Computed properties of LaPtNAs (P4/nmm)

This crystal was built from LaRuNAs (P4/nmm; itself a constructed crystal) by replacing Ru by Pt.

Structure relaxed by r2SCAN in our DFT code. Relaxed separately: the hybrid HSE06 (our DFT code), PBEsol (our DFT code) and the machine-learned potential PET-OMat-S.

Computing times, on virtual CPUs of a shared AMD EPYC server
Method | k-points | One run
r2SCAN (our DFT code) | 9×9×5 | 46 s on 1 CPU
r2SCAN (VASP) | 9×9×5 | not given
PBEsol (our DFT code) | 9×9×5 | 35 s on 1 CPU
r2SCAN+SOC (our DFT code) | 9×9×5 | 3.1 min on 4 CPUs
HSE06 (our DFT code) | 7×7×4 | 46 s on 4 CPUs
PET-OMat-S | n/a | under 1 s on 1 CPU
One run is the wall time to compute the 8-atom cell from scratch, at fixed geometry with those k-points, plus any analysis of its bands, orbitals and charges, which differs between methods.

A machine-learned potential finds that this structure, once disturbed, distorts and gains at least 97 meV per atom. HSE06 tends to make a metal's bands too wide and its moments too large, so a GGA is often nearer to measurement. The density of states is a broadened average over interpolated bands, and can be 20% or more from the value at the Fermi level itself.

The crystal is tetragonal (P4/nmm). Its primitive cell in JSON:
{"lattice_angstrom": [[4.1477, 0.0, 0.0], [0.0, 4.1477, 0.0], [0.0, 0.0, 8.4305]], "species": ["N", "N", "As", "As", "Pt", "Pt", "La", "La"], "fractional": [[0.5, 0.0, 0.618], [0.0, 0.5, 0.382], [0.5, 0.0, 0.8379], [0.0, 0.5, 0.1621], [0.0, 0.0, 0.0], [0.5, 0.5, 0.0], [0.5, 0.0, 0.3398], [0.0, 0.5, 0.6602]]}

Property | r2SCAN | HSE06 | PBEsol | PET-OMat-S
Formation energy (eV/atom) | −0.893 | −0.876 | −0.811 | −0.796
Volume per atom (Å³) | 18.13 | 17.94 | 17.66 | 18.62
Density of states at E_F (states/eV per atom) | 0.38 | 0.27 | 0.48 | n/a
Highest phonon at Γ (cm⁻¹) | n/a | 702 | 654 | 654

It has no band gap in r2SCAN. It has none in HSE06 either.

At 0 K, PBEsol finds a vibration that is very soft or unstable.